Relaxed structures: SnS2 on MoSi2N4

In the stack, the two sheets are strained by up to about 3% to share a cell.

The stack (Mo7N28S8Si14Sn4), relaxed in r2SCAN+rVV10:
61
Lattice="7.4826 0 0 -3.7413 6.4802 0 0 0 27.2343" pbc="T T F"
N 1.604 0.308 6.965
N 6.414 1.234 6.965
N 3.741 2.16 6.964
N 1.069 3.085 6.965
N -1.603 4.012 6.965
N 3.207 4.937 6.965
N 0.535 5.863 6.965
Si 3.208 0.617 7.486
Si 0.535 1.543 7.486
Si 5.345 2.469 7.486
Si 2.672 3.394 7.486
Si 0 4.32 7.485
Si -2.673 5.246 7.486
Si 2.138 6.172 7.486
N 3.207 0.617 9.215
N 0.535 1.543 9.215
N 5.345 2.469 9.215
N 2.673 3.394 9.215
N 0 4.32 9.215
N -2.672 5.246 9.215
N 2.138 6.172 9.215
Mo 0 0 10.479
Mo 4.81 0.926 10.479
Mo 2.138 1.851 10.479
Mo -0.534 2.778 10.479
Mo 4.276 3.703 10.479
Mo 1.603 4.628 10.479
Mo -1.069 5.554 10.48
N 3.207 0.618 11.744
N 0.536 1.543 11.741
N 5.344 2.469 11.742
N 2.672 3.394 11.743
N 0 4.32 11.746
N -2.672 5.245 11.743
N 2.137 6.171 11.741
Si 3.207 0.618 13.474
Si 0.536 1.542 13.47
Si 5.345 2.469 13.472
Si 2.672 3.394 13.473
Si 0.001 4.32 13.477
Si -2.673 5.245 13.473
Si 2.137 6.172 13.469
N 1.603 0.306 13.99
N 6.416 1.234 13.982
N 3.742 2.161 13.995
N 1.07 3.084 13.995
N -1.604 4.011 13.997
N 3.204 4.938 13.988
N 0.535 5.865 13.994
S 5.915 1.248 17.336
S 2.179 1.253 17.332
S 0.307 4.489 17.331
S 4.054 4.488 17.333
Sn 0.311 0.17 18.768
Sn 4.052 0.171 18.768
Sn -1.561 3.411 18.768
Sn 2.181 3.409 18.768
S 0.31 2.331 20.201
S 4.051 2.332 20.203
S -1.56 5.572 20.201
S 2.181 5.57 20.201
